Relaxed structures from a DFT study of an O vacancy near the interface of amorphous HfO2 on amorphous InGaZn4O7

They can include metastable forms and reference structures, such as a clean host or a free molecule. Learned potentials proposed many of the starting structures, and made any amorphous part.

A periodic cell (Ga22Hf80In22O313Zn88), relaxed in HSE06:
525
Lattice="11 11 0 -11 11 0 0 0 26.5684" pbc="T T T"
O -6.615 8.606 0.137
O 4.406 8.616 0.093
O -0.045 7.106 0.542
O -0.049 18.095 0.527
O 2.956 6.484 0.643
O 2.95 17.471 0.647
In 1.473 13.499 0.848
In 1.48 2.489 0.897
O -4.231 8.957 0.915
O 6.792 8.968 0.89
O -1.284 9.489 0.882
O -1.267 20.474 0.883
Zn 0.162 10.777 1.048
Zn -3.65 7.09 1.105
Zn -3.679 18.091 1.069
Zn 0.173 21.777 1.074
O -4.835 5.54 1.32
O -4.836 16.533 1.308
Zn -8.146 8.361 1.433
Zn 2.866 8.383 1.374
Zn -5.126 12.775 1.44
Zn 5.916 12.793 1.404
O 1.317 4.471 1.467
O 1.87 9.97 1.5
In 8.011 10.51 1.536
O -5.865 10.961 1.543
O 5.169 10.982 1.478
O 1.285 15.461 1.457
O -9.148 9.945 1.558
In -3.019 10.495 1.571
Zn 4.412 6.011 1.947
O -0.122 1.569 2.045
O -0.132 12.571 2.021
Zn 4.421 17.037 1.973
Zn -0.809 7.912 2.187
Zn -7.696 11.044 2.242
Zn 3.336 11.074 2.153
Zn -0.819 18.885 2.16
O -3.19 12.412 2.299
O 7.823 12.428 2.26
Zn -5.462 9.127 2.494
Zn 5.55 9.2 2.46
O -8.4 12.845 2.546
O 2.631 12.868 2.475
O -5.637 14.237 2.578
O 5.412 14.201 2.605
O -2.105 4.115 2.686
Zn -4.085 4.358 2.703
O -2.12 15.092 2.683
Zn -4.101 15.353 2.701
O -2.564 18.186 2.746
Ga -1.693 2.352 2.758
O -2.558 7.242 2.782
O 4.265 7.838 2.809
Ga -1.699 13.335 2.765
O -6.787 7.816 2.887
Zn 1.487 5.198 3.211
Zn 1.488 16.169 3.196
O 3.47 5.473 3.636
O -3.966 9.941 3.579
O 7.093 9.955 3.553
O 3.461 16.422 3.61
O 0.114 17.503 3.633
O 0.133 6.533 3.654
Zn 0.993 12.846 3.72
In 3.746 14.207 3.742
Zn 0.968 1.852 3.833
In -7.274 14.221 3.76
O -0.715 9.175 3.935
O 4.042 10.564 3.985
O -0.791 20.153 3.955
In -1.96 5.702 4.119
O -7.065 10.607 4.106
In -1.949 16.657 4.116
Zn 8.173 8.543 4.279
O 1.724 3.574 4.417
Zn -2.779 8.665 4.42
Zn -5.238 11.203 4.411
Zn 5.831 11.244 4.387
O 1.734 14.533 4.428
O -1.068 1.863 4.493
Ga 3.72 7.146 4.503
O -1.027 12.87 4.502
O -3.916 4.874 4.622
O -3.914 15.87 4.62
Ga 3.606 18.055 4.61
O 2.167 19.365 4.635
O 2.238 8.358 4.661
Zn -0.852 10.939 4.736
Ga 0.437 7.956 4.789
Zn 10.155 10.917 4.769
Ga 0.382 18.937 4.767
O -5.976 13.085 5.043
O 1.324 11.32 5.104
O 5.017 13.066 5.063
Ga 2.794 10.064 5.176
Ga -8.313 10.05 5.26
O -9.798 11.288 5.279
Zn -4.626 14.364 5.511
Zn 6.354 14.372 5.51
O -2.72 18.179 5.645
O -2.744 7.194 5.671
O -5.958 7.401 5.704
O 5.09 7.429 5.673
O -0.978 4.971 5.847
O -0.952 15.941 5.847
Zn 1.027 4.651 5.935
Zn 1.055 15.682 5.909
Zn -1.432 3.066 6.084
Zn -4.486 6.154 6.068
O -2.103 10.437 6.123
Zn -1.422 14.043 6.107
Zn -4.482 17.138 6.085
O 2.406 17.075 6.25
O 6.17 10.867 6.346
O 2.276 6.028 6.432
O -4.999 10.855 6.402
O 9.276 10.667 6.461
O 0.049 7.936 6.575
O 0.093 18.838 6.571
Ga 1.222 12.357 6.66
O -3.226 13.426 6.746
Zn -5.634 8.984 6.764
Zn 5.429 9.017 6.753
Zn 4.72 12.243 6.791
Zn -6.351 12.325 6.769
O 7.781 13.464 6.77
O 0.432 2.985 6.907
O -7.72 9.448 6.95
O 3.468 9.688 6.87
O 0.473 13.992 6.923
O -5.648 15.522 6.901
O 5.372 15.546 6.908
Ga 1.007 1.224 6.95
Ga -3.325 11.518 6.956
Ga 7.779 11.562 7.016
In -1.546 6.565 7.314
In -1.553 17.541 7.316
Zn -0.82 9.576 7.361
O -8.149 12.105 7.427
O 2.877 12.203 7.442
Zn 3.686 5.265 7.516
Zn 3.703 16.302 7.498
Zn 2.014 18.692 7.504
Zn -0.638 20.456 7.506
Zn 1.859 7.502 7.682
O 0.15 11.287 7.713
O -3.343 5.531 8.018
O -3.379 16.531 7.984
O -4.652 8.343 8.373
O 6.359 8.355 8.368
In -4.433 14.672 8.442
In 6.6 14.672 8.425
Ga -8.327 10.493 8.499
Ga 2.708 10.464 8.467
O -5.758 13.026 8.509
O 5.273 13.026 8.505
O 1.197 20.298 8.633
Zn 0.631 3.887 8.708
O -0.28 5.615 8.726
Zn 0.653 14.887 8.72
O -0.343 16.542 8.721
O -1.596 8.405 8.754
O 1.507 9.072 8.81
O -3.298 11.269 8.763
O 7.666 11.286 8.805
O -1.614 19.325 8.802
O 2.606 4.13 8.948
O 3.508 6.886 8.9
O 2.62 15.168 8.9
O 3.408 17.959 8.874
Zn -7.691 13.337 9.238
Zn 3.346 13.367 9.192
Ga 0.252 0.939 9.262
Ga 0.273 11.917 9.447
Zn -6.349 8.344 9.479
Zn 4.646 8.359 9.469
In -4.232 6.462 9.633
O -6.831 10.227 9.624
O 4.221 10.257 9.624
Zn -5.277 11.543 9.635
In -4.239 17.48 9.613
Zn 5.758 11.566 9.676
O -0.329 2.59 9.803
In -3.285 9.353 9.804
In 7.725 9.359 9.812
O 2.067 11.747 9.839
O -0.277 13.585 9.818
O -8.953 11.774 9.898
O -5.618 15.911 10.046
O 5.34 15.933 10.025
In -0.039 8.949 10.276
O 10.122 10.925 10.296
O -0.858 10.869 10.385
Zn -2.752 12.362 10.437
Zn 8.3 12.387 10.426
O -3.617 14.138 10.408
O 7.37 14.148 10.412
Ga -0.711 16.955 10.443
In -0.05 19.996 10.376
In 3.329 5.499 10.477
Ga -0.7 5.929 10.463
In 3.289 16.529 10.452
O -2.544 6.124 10.892
O -4.929 7.989 10.87
O 6.092 8.008 10.867
O -2.554 17.147 10.885
O 4.086 13.105 11.03
O 0.574 18.14 11.001
O 0.537 7.144 11.06
O -4.104 10.987 11.094
O 6.949 10.996 11.136
O -6.893 13.093 11.058
Zn -5.409 14.358 11.378
Zn 5.57 14.382 11.356
O -2.065 8.876 11.488
In 3.336 10.984 11.536
O -2.025 19.902 11.504
Zn -2.54 4.266 11.64
In -7.691 10.991 11.555
Zn -2.558 15.293 11.629
Zn -0.185 2.609 11.731
O -0.546 4.558 11.707
O -0.563 15.581 11.696
Zn -0.228 13.643 11.769
O -9.431 9.774 11.901
O 1.605 9.808 11.935
O 2.318 4.609 12.099
O 3.727 6.921 12.079
O 2.305 15.611 12.079
O 3.723 17.912 12.073
Zn 2.066 7.957 12.17
Zn -1.564 10.623 12.235
Zn 9.413 10.673 12.221
Zn 2.068 18.939 12.175
O -1.913 12.604 12.285
O 9.104 12.631 12.297
Zn -8.234 13.679 12.406
Zn 2.758 13.678 12.394
Zn -2.686 18.411 12.549
Zn -2.687 7.396 12.551
Ga -5.829 7.957 12.58
Ga 5.18 7.962 12.569
O -6.301 9.741 12.584
O 4.719 9.746 12.598
Zn -4.64 10.792 12.943
O 1.037 1.835 12.979
Zn 6.374 10.801 12.963
O 1.027 12.845 12.968
Zn 0.563 5.45 13.085
Zn 0.554 16.447 13.08
O -5.846 15.025 13.18
O 5.153 15.024 13.169
O -4.45 7.042 13.427
O 6.555 7.048 13.423
O 3.735 11.952 13.447
O -7.278 11.941 13.468
O -2.807 4.117 13.564
Zn 3.493 5.117 13.643
O -2.811 15.11 13.552
Zn 3.488 16.112 13.625
Zn -9.971 10.88 13.71
Zn 1.048 10.87 13.691
O 1.395 7.127 13.779
O -4.459 12.628 13.779
O 6.556 12.634 13.801
O 1.383 18.122 13.775
O -1.443 6.668 13.889
O -0.796 9.981 13.879
Ga -2.73 13.28 13.851
Ga 8.283 13.29 13.867
O -1.443 17.671 13.884
O -0.804 20.993 13.865
Zn -4.5 5.097 13.973
Zn -4.498 16.103 13.97
Zn -0.25 8.131 14.336
O -3.84 9.606 14.289
O 7.167 9.601 14.298
Zn -0.255 19.14 14.338
O 2.961 3.205 14.41
O 2.957 14.206 14.398
O -0.067 4.275 14.647
Zn -6.929 10.266 14.617
Zn 4.075 10.27 14.61
O -0.074 15.27 14.637
O -6.486 8.211 14.724
O 4.517 8.21 14.736
Hf -6.189 13.243 14.686
Hf 4.813 13.246 14.678
O -8.826 9.727 14.88
O 2.186 9.735 14.894
Hf 1.139 2.699 14.986
Hf 1.139 13.697 14.979
O -1.706 12.534 15.178
O 9.308 12.536 15.19
Hf -1.719 5.269 15.355
Hf 2.578 7.723 15.424
Hf -2.261 10.338 15.374
Hf 8.745 10.338 15.378
Hf -1.721 16.27 15.351
O 3.099 16.763 15.441
Hf 2.574 18.718 15.421
O 3.099 5.765 15.453
Hf -4.492 7.854 15.53
Hf 6.51 7.858 15.529
O -3.732 5.903 15.616
O -10.021 11.866 15.603
O 0.972 11.865 15.591
O -3.732 16.905 15.612
O -6.229 11.696 16.022
O 4.773 11.697 16.015
O -5.899 14.773 16.047
O 5.097 14.777 16.038
O -2.53 8.357 16.109
O -2.521 19.354 16.111
O -2.806 3.771 16.236
O 0.644 7.959 16.161
O -2.808 14.774 16.234
O 0.646 18.943 16.158
O -0.756 10.008 16.621
O -3.463 11.468 16.556
O 7.542 11.467 16.556
O -0.742 21 16.613
O 1.825 3.316 16.811
O 1.826 14.317 16.804
Hf -9.689 10.282 16.869
Hf 1.302 10.281 16.862
O -5.616 6.575 17.015
O 5.388 6.573 17.018
O -5.128 9.107 17.011
O 5.878 9.108 17.013
Hf 3.38 4.632 17.13
O -1.18 6.038 17.137
Hf 3.381 15.633 17.122
O -1.182 17.033 17.134
O -8.095 8.774 17.183
O 2.898 8.772 17.193
Hf -2.273 13.079 17.221
Hf 8.731 13.078 17.226
Hf -4.407 4.717 17.374
Hf -4.409 15.719 17.373
Hf -0.91 8.047 17.463
Hf -0.902 19.042 17.464
Hf -5.154 11.073 17.671
Hf 5.847 11.075 17.667
O -0.757 3.513 18.059
O -9.065 11.705 18.081
O 1.93 11.705 18.073
O -0.756 14.514 18.053
Hf -6.525 7.928 18.187
Hf 4.474 7.93 18.184
O -0.855 1.034 18.298
O 2.977 6.227 18.321
O -0.861 12.04 18.299
O -3.761 13.859 18.328
O 7.236 13.856 18.327
O 2.978 17.228 18.315
Hf 0.9 2.307 18.517
Hf 0.9 13.308 18.511
O -6.119 15.262 18.501
O 4.878 15.26 18.495
O 0.316 9.401 18.644
O 0.327 20.396 18.64
O -3.325 5.801 18.741
O -3.323 16.813 18.746
O -2.256 8.663 18.92
O -2.25 19.663 18.916
O -6.275 9.88 18.966
O 4.73 9.88 18.964
O -3.517 11.279 19.018
O 7.485 11.282 19.015
O 2.315 3.799 19.208
Hf -1.457 5.095 19.191
O -5.917 12.485 19.212
O 5.082 12.484 19.209
O 2.315 14.798 19.204
Hf -1.453 16.092 19.188
O 0.308 6.868 19.344
O 0.307 17.863 19.335
Hf -1.646 10.604 19.567
Hf 9.35 10.605 19.568
O -5.364 7.431 19.837
O 5.627 7.419 19.83
Hf 1.845 5.676 20.081
Hf -6.822 14.224 20.087
Hf 4.178 14.222 20.084
Hf 1.848 16.675 20.076
Hf -3.341 7.694 20.306
Hf 7.657 7.673 20.281
Hf -3.805 12.975 20.318
Hf 7.197 12.978 20.316
O -2.356 3.623 20.374
Hf 1.058 8.759 20.367
O -2.356 14.621 20.375
Hf 1.061 19.76 20.367
O 0.624 1.996 20.521
O 0.623 12.991 20.515
O 2.75 7.565 20.624
O -8.613 10.303 20.566
O 2.389 10.301 20.562
Hf -6.657 10.966 20.556
Hf 4.347 10.963 20.554
O 2.753 18.566 20.619
O -0.062 4.671 20.726
O -0.06 15.668 20.721
O -2.028 12.111 20.849
O 8.974 12.114 20.847
O -2.022 6.397 20.926
O -2.016 17.394 20.92
O -0.132 21.332 21.049
O -0.131 10.331 21.052
O -5.113 14.404 21.108
O 5.887 14.405 21.104
O 3.563 4.986 21.184
O -7.681 12.66 21.179
O 3.32 12.657 21.175
O 3.563 15.984 21.182
O -2.652 9.506 21.288
O 8.343 9.504 21.281
O -4.855 11.509 21.432
O 6.15 11.509 21.427
Hf -0.997 2.727 21.572
Hf -0.996 13.723 21.566
Hf -6.315 7.385 21.67
Hf 4.684 7.376 21.664
Hf -9.429 11.705 21.837
Hf 1.572 11.702 21.832
O -6.303 9.441 21.897
O 4.711 9.432 21.887
O -0.054 7.984 22.065
O 6.708 7.966 22.144
O -0.049 18.979 22.058
O -4.301 7.989 22.168
O 1.397 5.939 22.309
O 1.399 16.937 22.303
Hf -0.778 16.881 22.449
Hf -0.779 5.883 22.455
O -5.264 5.882 22.639
O 5.729 5.875 22.643
Hf -4.432 10.042 22.732
Hf 6.6 10.022 22.696
O -3.162 13.521 22.668
O 7.844 13.529 22.658
Hf -1.133 9.856 22.843
Hf -1.12 20.849 22.84
O -0.159 1.157 22.945
O -0.163 12.15 22.939
O 1.742 3.27 23.008
O -9.381 9.721 23.002
O 1.638 9.721 23.002
O 1.734 14.266 22.977
Hf -4.466 15.058 22.966
Hf 6.535 15.067 22.962
Hf 2.963 4.694 23.139
Hf 2.957 15.687 23.134
O -0.707 3.939 23.189
O -0.707 14.933 23.185
O -2.734 5.488 23.428
O 3.551 7.256 23.353
O -2.733 16.478 23.417
O 3.555 18.266 23.355
Hf 1.524 7.71 23.457
O 8.28 10.876 23.545
Hf 1.529 18.706 23.454
O -2.732 10.878 23.562
O -6.384 14.48 23.641
O 4.617 14.485 23.626
O -2.177 8.269 23.792
O -8.647 11.991 23.782
O 2.351 11.997 23.776
O -2.169 19.259 23.775
Hf -3.896 7.074 24.096
Hf -3.893 18.065 24.08
O -5.282 11.581 24.233
O 5.726 11.596 24.229
Hf 0.539 2.463 24.507
O -0.045 6.718 24.468
O -4.967 8.882 24.51
O 6.064 8.886 24.477
Hf 0.538 13.462 24.484
O -0.042 17.713 24.461
Hf 7.755 12.503 24.629
O -0.216 9.654 24.727
Hf -3.255 12.499 24.655
O -0.224 20.655 24.729
Hf 4.055 12.886 24.846
Zn -1.867 4.136 24.882
O 2.461 5.662 24.868
Hf -6.955 12.881 24.859
Zn -1.866 15.128 24.878
O 2.46 16.674 24.857
Hf -9.17 10.43 24.99
Hf 1.839 10.431 24.986
O -3.822 14.57 24.96
O 7.175 14.572 24.953
O -1.463 2.098 25.097
O -1.466 13.089 25.096
O 5.597 6.114 25.249
O -5.409 6.117 25.252
O 2.151 8.411 25.271
O 2.148 19.413 25.27
Hf -7.098 7.161 25.466
Hf 3.907 7.153 25.453
O 2.388 2.875 25.638
Hf -1.149 8.087 25.639
O 2.391 13.896 25.599
Hf -1.149 19.081 25.627
O -0.023 4.107 25.733
O 3.664 11.022 25.737
O -0.019 15.099 25.722
O -7.345 11.014 25.752
O -2.81 6.99 25.907
O -2.808 17.982 25.89
Hf 5.566 10.186 26.03
O 0.815 11.872 26.044
O 0.811 0.861 26.059
Hf -5.456 10.176 26.072
O -3.731 11.374 26.318
O 7.296 11.376 26.287
Zn -5.097 15.388 26.253
Zn 5.903 15.402 26.253
Hf 1.091 5.624 26.402
O -5.883 13.583 26.372
O 5.105 13.605 26.367
Hf 1.093 16.622 26.39
